Relaxed structures: Cmc21 SrBi2Ta2O9(110) on P63/mmc WSe2(0001)

1 cell of SrBi2Ta2O9(110) on 8 of WSe2(0001), with [001] along [1-100]; the film is strained by +4.1% and +3.6% in the plane and −1.8% along its normal. The learned potential PET-MAD placed the film on the substrate, for up to three pairs of terminations. DFT then relaxed up to 6 Å on each side of the interface, with the rest of the substrate held and the rest of the film rigid, and the same atoms of each slab alone.

The interface (16 Bi, 72 O, 64 Se, 8 Sr, 16 Ta and 32 W atoms), relaxed in r2SCAN+rVV10:
208
Lattice="0 5.7146 0 -13.1973 0 0 0 0 60.48" pbc="T T F"
Se -11.541 0.946 6.76
Se -8.242 0.946 6.76
Se -4.942 0.946 6.76
Se -1.643 0.946 6.76
Se -13.191 3.803 6.76
Se -9.892 3.803 6.76
Se -6.592 3.803 6.76
Se -3.293 3.803 6.76
W -13.194 1.898 8.424
W -9.894 1.898 8.424
W -6.595 1.898 8.424
W -3.296 1.898 8.424
W -11.544 4.755 8.424
W -8.245 4.755 8.424
W -4.945 4.755 8.424
W -1.646 4.755 8.424
Se -11.544 0.945 10.084
Se -8.245 0.945 10.084
Se -4.945 0.945 10.084
Se -1.646 0.945 10.084
Se -13.193 3.803 10.084
Se -9.894 3.803 10.084
Se -6.595 3.803 10.084
Se -3.296 3.803 10.084
Se -9.898 1.905 13.4
Se -6.599 1.905 13.4
Se -3.299 1.905 13.4
Se 0 1.905 13.4
Se -11.548 4.762 13.4
Se -8.248 4.762 13.4
Se -4.949 4.762 13.4
Se -1.65 4.762 13.4
W -11.548 0.952 15.066
W -8.248 0.952 15.066
W -4.949 0.952 15.066
W -1.65 0.952 15.066
W -9.898 3.81 15.066
W -6.599 3.81 15.066
W -3.299 3.81 15.066
W 0 3.81 15.066
Se -9.898 1.905 16.733
Se -6.599 1.905 16.733
Se -3.299 1.905 16.733
Se 0 1.905 16.733
Se -11.548 4.762 16.733
Se -8.248 4.762 16.733
Se -4.949 4.762 16.733
Se -1.65 4.762 16.733
Se -11.548 0.952 19.942
Se -8.248 0.952 19.942
Se -4.949 0.952 19.942
Se -1.65 0.952 19.942
Se -9.898 3.81 19.942
Se -6.599 3.81 19.942
Se -3.299 3.81 19.942
Se 0 3.81 19.942
W -9.898 1.905 21.608
W -6.599 1.905 21.608
W -3.299 1.905 21.608
W 0 1.905 21.608
W -11.548 4.762 21.608
W -8.248 4.762 21.608
W -4.949 4.762 21.608
W -1.65 4.762 21.608
Se -11.548 0.952 23.274
Se -8.248 0.952 23.274
Se -4.949 0.952 23.274
Se -1.65 0.952 23.274
Se -9.898 3.81 23.274
Se -6.599 3.81 23.274
Se -3.299 3.81 23.274
Se 0 3.81 23.274
Se -11.536 2.836 26.499
Se -8.246 2.834 26.512
Se -4.956 2.83 26.526
Se -1.658 2.83 26.5
Se -13.193 5.691 26.496
Se -9.888 5.694 26.508
Se -6.6 5.691 26.52
Se -3.307 5.691 26.519
W -13.191 1.888 28.152
W -9.893 1.883 28.174
W -6.613 1.879 28.187
W -3.298 1.88 28.185
W -11.539 4.742 28.161
W -8.251 4.735 28.179
W -4.957 4.738 28.182
W -1.642 4.735 28.162
Se -11.546 2.839 29.828
Se -4.963 2.83 29.836
Se -1.635 2.832 29.816
Se -13.185 5.7 29.817
Se -9.9 5.692 29.844
Se -3.288 5.676 29.842
Se -8.258 2.836 29.853
Se -6.608 5.687 29.855
O -3.191 2.133 32.122
O -7.055 1.972 32.721
Bi -0.021 3.924 32.909
O -1.181 0.212 33.014
O -4.985 0.155 33.151
Ta -3.011 0.685 33.19
Sr -5.006 3.379 33.281
O -11.616 2.478 33.535
O -11.642 5.153 33.642
Ta -6.828 0.728 34.003
O -3.06 4.58 34.436
O -8.559 0.395 34.644
Bi -10.055 3.888 34.61
O -3.067 1.75 34.712
Bi -12.391 1.098 34.925
O -0.645 3.3 34.865
O -6.059 1.891 35.236
O -6.256 4.668 35.209
Ta -2.365 3.395 35.767
O -10.799 2.201 36.026
Sr -4.308 0.391 36.304
O -10.812 5.071 36.256
O -4.228 3.33 36.528
Ta -6.351 3.386 36.643
O -8.204 3.122 36.663
Bi -9.3 1.055 37.014
O -1.871 1.885 37.063
O -1.946 4.753 37.076
O -6.061 1.793 37.894
Bi -11.732 3.893 38.017
O -6.017 4.644 38.104
O -12.864 0.382 38.348
Ta -1.532 0.535 38.413
O -3.714 0.435 38.663
O -10.31 2.211 38.741
Sr -3.63 3.428 38.872
O -10.238 5.07 39.026
Ta -5.685 0.509 39.314
O -1.659 1.932 39.756
O -1.628 4.792 39.859
O -7.447 0.413 40.07
Bi -8.567 3.973 40.097
Bi -11.173 1.06 40.323
O -12.412 3.236 40.307
O -5.056 1.97 40.488
O -5.007 4.827 40.652
Ta -0.953 3.393 41.053
O -9.578 2.243 41.379
Sr -3.013 0.571 41.502
O -9.511 5.121 41.643
O -2.971 3.292 41.715
O -6.996 3.296 42.021
Ta -5.101 3.367 41.962
O -0.653 1.822 42.309
Bi -8.051 1.074 42.374
O -0.631 4.681 42.455
O -4.805 1.793 43.199
Bi -10.476 3.893 43.322
O -4.761 4.644 43.409
O -11.608 0.382 43.653
Ta -0.276 0.535 43.718
O -2.458 0.435 43.968
O -9.054 2.211 44.046
Sr -2.374 3.428 44.177
O -8.982 5.07 44.331
Ta -4.429 0.509 44.619
O -0.403 1.932 45.061
O -0.372 4.792 45.164
O -6.191 0.413 45.375
Bi -7.311 3.973 45.402
Bi -9.917 1.06 45.628
O -11.156 3.236 45.612
O -3.8 1.97 45.793
O -3.751 4.827 45.957
Ta -12.895 3.393 46.358
O -8.322 2.243 46.684
Sr -1.757 0.571 46.807
O -8.255 5.121 46.949
O -1.715 3.292 47.02
O -5.74 3.296 47.326
Ta -3.845 3.367 47.267
O -12.594 1.822 47.614
Bi -6.795 1.074 47.679
O -12.573 4.681 47.76
O -3.498 1.851 48.586
Bi -9.288 3.902 48.72
O -3.505 4.683 48.671
O -10.4 0.256 49
Ta -12.245 0.546 49.042
O -1.186 0.491 49.147
Sr -1.117 3.262 49.378
O -7.727 2.226 49.45
O -7.768 5.069 49.668
Ta -3.025 0.532 49.921
O -12.567 4.743 50.42
O -12.328 1.792 50.49
Bi -6.175 3.953 50.77
O -4.74 0.438 50.857
O -10.04 3.328 50.938
O -2.287 4.671 51.05
Bi -8.479 1.001 51.087
O -2.338 1.737 51.229
Ta -11.774 3.588 51.642
O -6.911 2.288 52.061
O -6.972 5.34 52.158
Sr -0.409 0.497 52.428
O -0.405 2.995 52.508
Ta -2.357 3.537 52.518
O -4.201 3.043 52.678
Bi -5.332 1.071 52.796
O -11.552 4.822 52.928
O -2.129 4.849 53.73

The strained slab of Cmc21 SrBi2Ta2O9(110) alone (16 Bi, 72 O, 8 Sr and 16 Ta atoms), relaxed in r2SCAN+rVV10:
112
Lattice="0 5.7146 0 -13.1973 0 0 0 0 35.84" pbc="T T F"
O -3.264 2.017 7.043
O -7.056 1.977 7.824
O -1.23 0.144 8.028
Bi -0.037 3.924 7.962
O -5 0.124 8.222
Ta -3.046 0.683 8.229
Sr -4.997 3.353 8.339
O -11.618 2.476 8.639
O -11.675 5.145 8.722
Ta -6.831 0.732 9.098
O -3.08 4.604 9.535
O -3.099 1.805 9.711
Bi -10.085 3.855 9.688
O -8.556 0.448 9.783
O -0.67 3.305 9.897
Bi -12.383 1.081 10.028
O -6.034 1.892 10.315
O -6.259 4.664 10.287
Ta -2.375 3.402 10.834
O -10.798 2.196 11.113
O -10.836 5.074 11.319
Sr -4.286 0.411 11.371
O -4.225 3.321 11.61
O -8.202 3.108 11.734
Ta -6.349 3.385 11.718
Bi -9.278 1.046 12.081
O -1.885 1.855 12.105
O -1.936 4.735 12.158
O -6.063 1.791 12.969
Bi -11.734 3.891 13.092
O -6.019 4.642 13.179
O -12.866 0.38 13.423
Ta -1.534 0.532 13.487
O -3.716 0.432 13.737
O -10.312 2.208 13.816
Sr -3.632 3.426 13.947
O -10.24 5.067 14.1
Ta -5.687 0.507 14.389
O -1.661 1.929 14.831
O -1.63 4.79 14.934
O -7.449 0.41 15.144
Bi -8.569 3.97 15.172
Bi -11.175 1.058 15.398
O -12.414 3.234 15.382
O -5.058 1.967 15.562
O -5.009 4.824 15.727
Ta -0.955 3.39 16.127
O -9.58 2.24 16.454
Sr -3.015 0.568 16.576
O -9.513 5.119 16.718
O -2.973 3.289 16.789
Ta -5.103 3.364 17.036
O -6.998 3.293 17.095
Bi -8.053 1.071 17.449
O -0.655 1.819 17.383
O -0.633 4.678 17.53
O -4.807 1.791 18.274
Bi -10.478 3.891 18.397
O -4.763 4.642 18.484
O -11.61 0.38 18.728
Ta -0.278 0.532 18.792
O -2.46 0.432 19.042
O -9.056 2.208 19.121
Sr -2.376 3.426 19.252
O -8.984 5.067 19.405
Ta -4.431 0.507 19.694
O -0.405 1.929 20.136
O -0.374 4.79 20.239
O -6.193 0.41 20.449
Bi -7.313 3.97 20.477
Bi -9.919 1.058 20.703
O -11.158 3.234 20.687
O -3.802 1.967 20.868
O -3.753 4.824 21.032
Ta -12.897 3.39 21.432
O -8.324 2.24 21.759
Sr -1.759 0.568 21.881
O -8.257 5.119 22.023
O -1.717 3.289 22.094
Ta -3.847 3.364 22.342
O -5.742 3.293 22.401
O -12.596 1.819 22.688
Bi -6.797 1.071 22.754
O -12.575 4.678 22.835
O -3.5 1.849 23.661
O -3.507 4.681 23.745
Bi -9.29 3.9 23.794
O -10.402 0.254 24.075
Ta -12.246 0.544 24.117
O -1.188 0.489 24.221
O -7.729 2.224 24.525
Sr -1.119 3.259 24.453
O -7.77 5.067 24.743
Ta -3.027 0.529 24.996
O -12.569 4.74 25.494
O -12.33 1.789 25.565
Bi -6.177 3.95 25.844
O -4.742 0.435 25.931
O -10.042 3.326 26.013
O -2.289 4.669 26.124
Bi -8.481 0.999 26.162
O -2.341 1.735 26.304
Ta -11.776 3.586 26.717
O -6.913 2.285 27.136
O -6.974 5.338 27.233
Sr -0.411 0.494 27.503
O -0.407 2.992 27.583
Ta -2.359 3.535 27.592
O -4.203 3.04 27.753
Bi -5.334 1.069 27.871
O -11.554 4.819 28.002
O -2.131 4.846 28.805

The interface (16 Bi, 72 O, 64 Se, 8 Sr, 16 Ta and 32 W atoms), relaxed in r2SCAN+rVV10:
208
Lattice="0 5.7146 0 -13.1973 0 0 0 0 60.48" pbc="T T F"
Se -11.541 0.946 6.774
Se -8.242 0.946 6.774
Se -4.942 0.946 6.774
Se -1.643 0.946 6.774
Se -13.191 3.803 6.774
Se -9.892 3.803 6.774
Se -6.592 3.803 6.774
Se -3.293 3.803 6.774
W -13.194 1.898 8.437
W -9.894 1.898 8.437
W -6.595 1.898 8.437
W -3.296 1.898 8.437
W -11.544 4.755 8.437
W -8.245 4.755 8.437
W -4.945 4.755 8.437
W -1.646 4.755 8.437
Se -11.544 0.945 10.098
Se -8.245 0.945 10.098
Se -4.945 0.945 10.098
Se -1.646 0.945 10.098
Se -13.193 3.803 10.098
Se -9.894 3.803 10.098
Se -6.595 3.803 10.098
Se -3.296 3.803 10.098
Se -9.898 1.905 13.414
Se -6.599 1.905 13.414
Se -3.299 1.905 13.414
Se 0 1.905 13.414
Se -11.548 4.762 13.414
Se -8.248 4.762 13.414
Se -4.949 4.762 13.414
Se -1.65 4.762 13.414
W -11.548 0.952 15.08
W -8.248 0.952 15.08
W -4.949 0.952 15.08
W -1.65 0.952 15.08
W -9.898 3.81 15.08
W -6.599 3.81 15.08
W -3.299 3.81 15.08
W 0 3.81 15.08
Se -9.898 1.905 16.746
Se -6.599 1.905 16.746
Se -3.299 1.905 16.746
Se 0 1.905 16.746
Se -11.548 4.762 16.746
Se -8.248 4.762 16.746
Se -4.949 4.762 16.746
Se -1.65 4.762 16.746
Se -11.548 0.952 19.955
Se -8.248 0.952 19.955
Se -4.949 0.952 19.955
Se -1.65 0.952 19.955
Se -9.898 3.81 19.955
Se -6.599 3.81 19.955
Se -3.299 3.81 19.955
Se 0 3.81 19.955
W -9.898 1.905 21.621
W -6.599 1.905 21.621
W -3.299 1.905 21.621
W 0 1.905 21.621
W -11.548 4.762 21.621
W -8.248 4.762 21.621
W -4.949 4.762 21.621
W -1.65 4.762 21.621
Se -11.548 0.952 23.288
Se -8.248 0.952 23.288
Se -4.949 0.952 23.288
Se -1.65 0.952 23.288
Se -9.898 3.81 23.288
Se -6.599 3.81 23.288
Se -3.299 3.81 23.288
Se 0 3.81 23.288
Se -11.524 2.839 26.529
Se -8.236 2.835 26.539
Se -4.952 2.831 26.541
Se -1.646 2.831 26.514
Se -13.177 5.694 26.513
Se -9.879 5.694 26.535
Se -6.595 5.693 26.543
Se -3.301 5.692 26.527
W -13.184 1.883 28.174
W -9.88 1.88 28.201
W -6.601 1.88 28.211
W -3.292 1.879 28.195
W -11.533 4.749 28.191
W -8.241 4.736 28.207
W -4.946 4.738 28.199
W -1.632 4.744 28.17
Se -11.535 2.839 29.847
Se -1.636 2.846 29.817
Se -8.244 2.835 29.88
Se -4.945 2.831 29.858
Se -13.187 5.696 29.852
Se -9.89 5.692 29.875
Se -6.593 5.687 29.879
Se -3.278 5.678 29.853
O -3.096 2.044 32.149
O -7.027 1.896 32.822
Bi -13.188 2.582 32.936
O -4.919 0.141 33.23
O -1.015 0.468 33.238
Ta -2.941 0.633 33.278
Sr -4.941 3.318 33.32
O -11.645 4.058 33.549
O -11.574 1.383 33.655
Ta -6.797 0.647 34.108
O -2.916 4.517 34.372
Bi -10.043 2.729 34.636
O -8.547 0.407 34.743
O -3.118 1.733 34.764
O -0.615 3.035 34.917
Bi -12.423 5.505 34.895
O -6.237 4.569 35.124
O -6.067 1.799 35.393
Ta -2.314 3.319 35.801
O -10.77 4.388 36.028
Sr -4.265 0.284 36.327
O -10.79 1.54 36.285
O -4.175 3.425 36.525
O -8.2 3.39 36.741
Ta -6.361 3.362 36.675
O -1.841 4.817 36.98
Bi -9.313 5.61 36.993
O -1.92 1.946 37.188
O -6.04 4.877 37.91
Bi -11.712 2.777 38.034
O -5.996 2.026 38.121
Ta -1.512 0.421 38.429
O -12.843 0.574 38.365
O -3.693 0.521 38.679
O -10.29 4.46 38.758
Sr -3.61 3.242 38.888
O -10.218 1.601 39.042
Ta -5.664 0.447 39.331
O -1.638 4.739 39.772
O -1.608 1.878 39.876
O -7.427 0.543 40.086
Bi -8.547 2.698 40.114
O -12.392 3.434 40.324
Bi -11.153 5.61 40.34
O -5.035 4.701 40.504
O -4.987 1.844 40.669
Ta -0.933 3.277 41.069
O -9.557 4.427 41.395
Sr -2.993 0.385 41.518
O -9.491 1.549 41.66
O -2.95 3.379 41.731
Ta -5.081 3.304 41.978
O -6.975 3.374 42.037
O -0.632 4.848 42.325
Bi -8.03 5.596 42.39
O -0.611 1.99 42.471
O -4.785 4.877 43.215
Bi -10.456 2.777 43.339
O -4.74 2.026 43.426
Ta -0.256 0.421 43.734
O -11.587 0.574 43.67
O -2.437 0.521 43.984
O -9.034 4.46 44.063
Sr -2.354 3.242 44.193
O -8.962 1.601 44.347
Ta -4.409 0.447 44.636
O -0.383 4.739 45.077
O -0.352 1.878 45.181
O -6.171 0.543 45.391
Bi -7.291 2.698 45.419
O -11.136 3.434 45.629
Bi -9.897 5.61 45.645
O -3.779 4.701 45.809
O -3.731 1.844 45.974
Ta -12.874 3.277 46.374
O -8.302 4.427 46.701
Sr -1.737 0.385 46.823
O -8.235 1.549 46.965
O -1.695 3.379 47.036
Ta -3.825 3.304 47.283
O -5.719 3.374 47.342
O -12.574 4.848 47.63
Bi -6.774 5.596 47.695
O -12.552 1.99 47.777
O -3.462 4.819 48.532
O -3.516 1.989 48.769
Bi -9.226 2.743 48.751
O -10.347 0.541 48.913
Ta -12.181 0.493 49.038
O -1.195 0.577 49.188
Sr -1.077 3.167 49.383
O -7.714 4.377 49.451
O -7.754 1.513 49.683
Ta -3.031 0.496 49.929
O -12.474 4.654 50.317
O -12.302 1.69 50.567
O -4.727 0.173 50.827
Bi -6.113 2.65 50.818
O -9.994 3.225 50.943
O -2.203 4.638 50.995
Bi -8.467 5.587 51.094
O -2.435 1.654 51.383
Ta -11.747 3.495 51.599
O -6.943 4.247 52.078
O -6.899 1.194 52.166
Sr -0.396 0.436 52.408
O -0.396 2.983 52.434
Ta -2.385 3.492 52.442
O -4.319 3.367 52.477
Bi -5.333 5.441 52.794
O -11.497 4.755 52.863
O -2.148 4.753 53.712

The strained slab of Cmc21 SrBi2Ta2O9(110) alone (16 Bi, 72 O, 8 Sr and 16 Ta atoms), relaxed in r2SCAN+rVV10:
112
Lattice="0 5.7146 0 -13.1973 0 0 0 0 35.84" pbc="T T F"
O -3.154 1.893 7.065
O -7.037 1.915 7.94
Bi -13.191 2.561 7.998
O -4.943 0.119 8.329
O -1.022 0.504 8.337
Ta -2.958 0.631 8.338
Sr -4.944 3.293 8.376
O -11.659 4.044 8.647
O -11.584 1.379 8.737
Ta -6.801 0.642 9.194
O -2.914 4.52 9.424
Bi -10.053 2.734 9.718
O -8.551 0.382 9.833
O -3.172 1.789 9.772
O -0.639 3.015 9.954
Bi -12.425 5.506 9.987
O -6.244 4.541 10.199
O -6.071 1.779 10.493
Ta -2.324 3.324 10.864
O -10.772 4.386 11.113
Sr -4.256 0.294 11.392
O -10.8 1.535 11.359
O -4.168 3.432 11.598
Ta -6.37 3.36 11.749
O -8.209 3.39 11.834
O -1.83 4.804 12.05
Bi -9.305 5.609 12.067
O -1.933 1.92 12.227
O -6.039 4.875 12.982
Bi -11.71 2.775 13.106
O -5.995 2.024 13.193
O -12.842 0.572 13.437
Ta -1.51 0.419 13.501
O -3.692 0.519 13.751
O -10.288 4.457 13.829
Sr -3.608 3.24 13.96
O -10.216 1.598 14.114
Ta -5.663 0.444 14.403
O -1.637 4.737 14.844
O -1.606 1.876 14.948
O -7.425 0.541 15.158
Bi -8.546 2.696 15.186
O -12.39 3.432 15.396
Bi -11.151 5.608 15.412
O -5.034 4.699 15.576
O -4.986 1.842 15.741
Ta -0.932 3.275 16.141
O -9.556 4.425 16.467
Sr -2.991 0.383 16.59
O -9.489 1.547 16.732
O -2.949 3.377 16.803
Ta -5.079 3.301 17.05
O -6.974 3.372 17.109
O -0.631 4.846 17.397
O -0.61 1.988 17.543
Bi -8.029 5.594 17.462
O -4.783 4.875 18.287
Bi -10.454 2.775 18.411
O -4.739 2.024 18.498
O -11.586 0.572 18.742
Ta -0.254 0.419 18.806
O -2.436 0.519 19.056
O -9.032 4.457 19.134
Sr -2.352 3.24 19.265
O -8.96 1.598 19.419
Ta -4.407 0.444 19.708
O -0.381 4.737 20.149
O -0.35 1.876 20.253
O -6.17 0.541 20.463
Bi -7.29 2.696 20.491
O -11.134 3.432 20.701
Bi -9.896 5.608 20.717
O -3.778 4.699 20.881
O -3.73 1.842 21.046
Ta -12.873 3.275 21.446
O -8.3 4.425 21.773
Sr -1.735 0.383 21.895
O -8.233 1.547 22.037
O -1.693 3.377 22.108
Ta -3.823 3.301 22.355
O -5.718 3.372 22.414
O -12.572 4.846 22.702
O -12.551 1.988 22.848
Bi -6.773 5.594 22.767
O -3.461 4.817 23.604
O -3.514 1.987 23.841
Bi -9.224 2.741 23.823
O -10.345 0.539 23.985
Ta -12.18 0.491 24.11
O -1.193 0.574 24.26
Sr -1.076 3.165 24.455
O -7.713 4.375 24.523
O -7.752 1.511 24.755
Ta -3.029 0.494 25.001
O -12.473 4.652 25.389
O -12.301 1.688 25.639
O -4.725 0.171 25.899
Bi -6.111 2.647 25.89
O -9.992 3.223 26.015
O -2.201 4.636 26.066
Bi -8.465 5.585 26.166
O -2.434 1.652 26.455
Ta -11.745 3.493 26.671
O -6.897 1.192 27.238
O -6.942 4.245 27.15
Sr -0.395 0.434 27.48
O -0.395 2.981 27.506
O -4.318 3.365 27.549
Ta -2.383 3.49 27.514
O -11.496 4.753 27.935
Bi -5.332 5.438 27.866
O -2.147 4.751 28.784

The strained slab of Cmc21 SrBi2Ta2O9(110) alone (16 Bi, 72 O, 8 Sr and 16 Ta atoms), relaxed in r2SCAN+rVV10:
112
Lattice="0 5.7146 0 -13.1973 0 0 0 0 35.84" pbc="T T F"
O -11.006 4.527 6.895
Bi -5.344 4.52 7.459
O -1.832 0.706 8.111
O -3.481 4.035 8.317
O -6.049 2.873 8.411
O -8.439 4.786 8.389
Sr -12.939 1.925 8.525
Ta -10.269 4.628 8.487
O -0.2 4.311 8.916
O -5.674 0.069 9.079
Ta -1.941 4.91 9.103
O -10.941 0.409 9.498
O -10.79 3.088 9.515
Bi -4.759 2.066 9.874
O -1.985 2.993 10.447
Bi -7.272 5.14 10.439
O -1.965 0.082 10.79
O -8.597 1.633 10.867
Ta -10.408 1.746 10.951
O -12.745 1.663 11.052
O -5.925 3.46 11.187
Sr -12.603 4.665 11.347
O -5.804 0.802 11.532
Ta -1.417 1.818 11.768
O -10.589 0.29 12.309
O -10.627 3.159 12.255
O -3.162 1.617 12.681
Bi -4.145 5.282 12.682
Bi -6.832 2.353 12.834
O -8.165 4.468 12.835
O -0.761 3.203 12.998
O -0.731 0.341 13.171
Ta -9.874 4.622 13.571
O -5.302 3.473 13.898
Sr -11.934 1.8 14.02
O -5.235 0.636 14.162
O -11.892 4.521 14.233
O -2.72 4.526 14.539
Ta -0.825 4.596 14.48
O -9.574 3.051 14.827
Bi -3.774 2.303 14.893
O -9.553 0.195 14.974
O -0.529 3.023 15.718
Bi -6.2 5.122 15.841
O -0.485 0.159 15.928
O -7.331 1.611 16.172
Ta -9.197 1.764 16.236
O -11.379 1.664 16.486
O -4.778 3.44 16.565
Sr -11.295 4.657 16.696
O -4.706 0.585 16.849
Ta -0.153 1.739 17.138
O -9.324 3.161 17.579
O -9.293 0.307 17.683
O -1.915 1.642 17.893
Bi -3.035 5.202 17.921
Bi -5.641 2.289 18.147
O -6.88 4.466 18.131
O -12.721 3.199 18.311
O -12.672 0.341 18.476
Ta -8.618 4.622 18.876
O -4.046 3.473 19.203
Sr -10.678 1.8 19.325
O -3.979 0.636 19.467
O -10.636 4.521 19.538
O -1.464 4.526 19.844
Ta -12.766 4.596 19.785
O -8.318 3.051 20.132
Bi -2.518 2.303 20.198
O -8.297 0.195 20.279
O -12.47 3.023 21.023
Bi -4.944 5.122 21.146
O -12.426 0.159 21.233
O -6.075 1.611 21.477
Ta -7.941 1.764 21.541
O -10.123 1.664 21.791
O -3.522 3.44 21.87
Sr -10.039 4.657 22.001
O -3.45 0.585 22.154
Ta -12.094 1.739 22.443
O -8.068 3.161 22.885
O -8.037 0.307 22.988
O -0.659 1.642 23.198
Bi -1.779 5.202 23.226
Bi -4.583 2.369 23.348
O -5.631 4.389 23.326
O -11.421 3.223 23.61
O -11.359 0.361 23.835
Ta -7.365 4.648 24.257
O -2.9 3.614 24.484
Sr -9.347 1.778 24.642
O -2.773 0.57 24.84
O -9.257 4.559 24.974
O -0.179 4.524 25.112
Ta -11.544 4.606 25.063
O -6.942 2.929 25.299
O -6.689 0.144 25.477
Bi -1.483 2.263 25.599
Bi -3.973 4.904 26.137
O -11.055 3.003 26.214
O -11.235 5.704 26.736
Ta -6.885 1.907 26.924
O -3.11 2.899 26.947
O -8.579 1.2 27.095
Ta -11.616 1.755 27.511
O -2.696 0.013 27.613
O -5.297 1.063 27.672
O -0.216 1.983 27.705
Sr -9.195 4.412 27.655
O -7.041 3.362 27.999
Bi -3.492 1.631 28.56
O -10.69 2.369 28.907
